Relaxed surfaces of LuY9Co8Al6 (Pm)

Miller indices refer to the conventional cell with roughly a = 7.5 Å, b = 4.6 Å, c = 13.5 Å, beta = 90.6°. A slab's termination, or an adsorbate's site, needn't be the most stable one. Unless it was free, the lattice is the bulk crystal's, which may come from another functional.

A (102) slab (18 Al, 24 Co, 3 Lu and 27 Y atoms, net moment 2.6 μB), relaxed in r2SCAN with the first 24 atoms held:
72
Lattice="4.6108 0 0 0 20.3453 0 0 0 28.6506" pbc="T T F"
Y 0 3.804 12.646
Y 0 13.946 12.672
Lu 0 7.352 12.771
Y 0 17.537 12.764
Y 2.305 9.509 13.071
Y 2.305 19.719 13.064
Co 2.305 2.141 13.344
Co 2.305 12.3 13.359
Al 0 1.09 13.996
Co 2.305 6.596 14.021
Al 0 11.243 14.028
Co 2.305 16.747 14.061
Al 2.305 4.216 14.802
Al 2.305 14.378 14.817
Co 0 8.925 14.866
Co 0 19.13 14.898
Co 0 3.233 15.212
Co 0 13.388 15.25
Y 0 6.16 15.776
Y 0 16.318 15.818
Al 2.305 8.236 15.887
Al 2.305 18.41 15.893
Y 2.305 1.307 15.973
Y 2.305 11.506 16.005
Lu 0 1.474 7.639
Y 0 11.577 7.561
Y 0 8.039 7.81
Y 0 18.298 7.863
Y 2.305 3.922 8.155
Y 2.305 14.082 8.188
Co 2.305 6.637 8.806
Co 2.305 16.825 8.847
Co 2.305 0.994 9.018
Co 2.305 11.164 9.048
Al 0 5.512 9.213
Al 0 15.704 9.209
Co 0 3.117 9.723
Co 0 13.286 9.733
Al 2.305 8.776 9.882
Al 2.305 18.955 9.923
Co 0 7.739 10.267
Co 0 17.928 10.256
Y 0 0.507 10.752
Y 0 10.656 10.772
Al 2.305 2.551 10.891
Al 2.305 12.703 10.914
Y 2.305 5.786 11.141
Y 2.305 15.891 11.139
Y 0 9.415 17.651
Y 0 19.556 17.687
Y 0 2.842 17.85
Lu 0 12.995 17.846
Y 2.305 5.043 17.964
Y 2.305 15.162 17.979
Co 2.305 7.731 18.342
Co 2.305 17.874 18.362
Al 0 6.681 18.938
Al 0 16.821 18.963
Co 2.305 1.884 19.107
Co 2.305 12.098 19.055
Al 2.305 9.762 19.779
Al 2.305 19.897 19.821
Co 0 4.492 20.037
Co 0 14.603 19.995
Co 0 8.708 20.267
Co 0 18.847 20.301
Al 2.305 3.703 20.68
Al 2.305 13.86 20.696
Y 0 11.638 20.823
Y 0 1.442 20.856
Y 2.305 6.873 20.928
Y 2.305 17.008 20.945

A (10-2) slab (18 Al, 24 Co, 3 Lu and 27 Y atoms, net moment 1.5 μB), relaxed in r2SCAN with the first 24 atoms held:
72
Lattice="4.6108 0 0 0 20.1099 0 0 0 29.0973" pbc="T T F"
Y 0 9.828 12.724
Y 0 19.843 12.704
Y 2.305 4.58 12.934
Al 0 6.568 12.94
Al 0 16.593 12.917
Y 2.305 14.6 12.956
Co 2.305 1.432 13.328
Co 2.305 11.523 13.353
Co 2.305 17.14 14.041
Co 2.305 7.098 14.057
Lu 0 12.681 14.245
Y 0 2.632 14.258
Al 2.305 9.486 14.774
Al 2.305 19.534 14.775
Co 0 5.12 14.933
Co 0 15.139 14.911
Co 0 0.332 15.602
Co 0 10.423 15.574
Y 0 7.606 15.787
Y 0 17.638 15.754
Al 2.305 15.458 15.943
Al 2.305 5.417 15.956
Y 2.305 2.089 16.393
Y 2.305 12.142 16.355
Y 0 5.016 7.798
Y 0 15.158 7.802
Y 2.305 0.026 7.955
Al 0 2.017 7.972
Y 2.305 10.189 7.976
Al 0 12.152 8
Co 2.305 6.817 8.42
Co 2.305 16.947 8.449
Co 2.305 2.61 8.92
Co 2.305 12.719 8.949
Y 0 8.094 8.969
Lu 0 18.15 9.047
Co 0 0.503 9.826
Al 2.305 4.915 9.832
Co 0 10.605 9.835
Al 2.305 15.013 9.837
Co 0 5.884 10.521
Co 0 15.975 10.503
Y 0 3.066 10.776
Y 0 13.175 10.813
Al 2.305 0.948 10.865
Al 2.305 11.051 10.892
Y 2.305 7.697 11.257
Y 2.305 17.754 11.255
Y 0 4.369 17.712
Y 0 14.414 17.687
Y 2.305 8.902 17.82
Y 2.305 18.973 17.839
Al 0 0.924 17.991
Al 0 10.961 17.979
Co 2.305 5.921 18.581
Co 2.305 15.918 18.609
Co 2.305 1.265 19.147
Co 2.305 11.232 19.153
Al 2.305 13.615 19.517
Al 2.305 3.65 19.583
Lu 0 7.229 19.636
Y 0 17.302 19.788
Co 0 9.703 20.005
Co 0 19.817 20.032
Co 0 4.745 20.362
Co 0 14.705 20.37
Al 2.305 9.341 20.773
Al 2.305 19.535 20.806
Y 0 2.053 20.877
Y 0 12.042 20.872
Y 2.305 5.709 21.578
Y 2.305 15.504 21.657

A (100) slab (12 Al, 16 Co, 2 Lu and 18 Y atoms, net moment 0.8 μB), relaxed in r2SCAN with the first 20 atoms held:
48
Lattice="4.6108 0 0 0 13.4785 0 0 0 30.399" pbc="T T F"
Co 0 13.087 12.643
Co 0 6.308 12.655
Al 2.305 0.572 13.096
Al 2.305 7.293 13.098
Lu 0 4.183 14.057
Y 0 10.935 14.062
Co 2.305 2.748 14.336
Co 2.305 9.444 14.347
Y 0 1.154 15.191
Y 0 7.853 15.208
Y 2.305 5.408 15.857
Y 2.305 12.177 15.881
Co 0 3.685 16.63
Co 0 10.422 16.675
Al 2.305 2.466 16.804
Al 2.305 9.201 16.809
Al 0 5.863 17.786
Al 0 12.638 17.779
Co 2.305 0.348 18.12
Co 2.305 7.068 18.12
Y 0 1.426 7.936
Y 2.305 5.192 8.339
Y 2.305 12 8.308
Co 0 3.665 9.294
Al 2.305 9.084 9.317
Co 0 10.397 9.35
Al 2.305 2.481 9.466
Al 0 5.867 10.223
Al 0 12.651 10.205
Co 2.305 0.269 10.52
Co 2.305 6.996 10.581
Y 0 1.906 11.43
Y 0 8.597 11.396
Y 2.305 11.235 11.652
Y 2.305 4.526 11.762
Y 0 2.015 19.049
Y 0 8.716 18.978
Y 2.305 4.547 19.208
Y 2.305 11.227 19.206
Co 0 13.125 20.115
Co 0 6.354 20.196
Al 2.305 7.186 20.625
Al 2.305 0.294 20.682
Co 2.305 2.68 21.005
Co 2.305 9.525 21.378
Lu 0 4.377 21.711
Y 0 11.467 21.863
Y 0 8.132 22.384

A (103) slab (18 Al, 24 Co, 3 Lu and 27 Y atoms, net moment 2.4 μB), relaxed in r2SCAN with the first 36 atoms held:
72
Lattice="4.6108 0 0 0 26.4705 0 0 0 29.1938" pbc="T T F"
Al 0 14.982 11.964
Y 2.305 25.59 11.971
Y 0 7.378 12.078
Al 2.305 18.204 12.166
Al 2.305 22.356 12.473
Co 0 17.316 12.754
Y 0 20.297 12.756
Co 2.305 10.39 12.912
Co 2.305 5.89 13.062
Y 2.305 3.095 13.306
Co 0 12.888 13.285
Lu 0 0.92 13.419
Al 0 4.979 13.919
Y 2.305 15.568 13.864
Y 0 23.883 13.966
Al 2.305 8.206 14.103
Al 2.305 12.369 14.398
Co 0 7.316 14.714
Y 0 10.3 14.719
Co 2.305 0.414 14.79
Co 2.305 22.381 14.965
Co 0 2.861 15.179
Y 2.305 19.612 15.212
Y 0 17.412 15.33
Y 2.305 5.61 15.811
Al 0 21.473 15.804
Y 0 13.868 15.917
Al 2.305 24.695 16.005
Al 2.305 2.377 16.312
Y 0 0.317 16.595
Co 0 23.807 16.593
Co 2.305 16.881 16.752
Co 2.305 12.381 16.902
Y 2.305 9.586 17.146
Co 0 19.379 17.125
Lu 0 7.411 17.259
Y 0 4.728 7.612
Y 0 1.22 8.436
Co 2.305 3.891 9.108
Co 2.305 26.032 9.392
Co 0 6.125 9.537
Lu 0 20.632 9.515
Y 2.305 23.079 9.533
Al 0 25.006 10.06
Y 0 17.264 10.242
Al 2.305 1.784 10.412
Al 2.305 5.901 10.512
Co 0 0.847 10.876
Y 0 3.833 10.897
Co 2.305 20.444 10.944
Co 0 22.738 11.176
Y 0 10.695 11.402
Co 2.305 15.953 11.405
Y 2.305 13.167 11.459
Y 0 3.827 17.734
Al 0 11.448 17.705
Y 2.305 22.093 17.658
Al 2.305 14.681 17.876
Al 2.305 18.897 18.089
Co 2.305 6.884 18.637
Co 0 13.718 18.593
Y 0 16.729 18.573
Co 2.305 2.203 18.808
Y 2.305 25.913 18.913
Co 0 9.412 19.099
Al 0 1.367 19.609
Al 2.305 4.674 19.617
Y 2.305 12.058 19.589
Al 2.305 8.854 20.034
Co 0 3.686 20.39
Y 0 6.642 20.437
Y 2.305 2.379 21.441
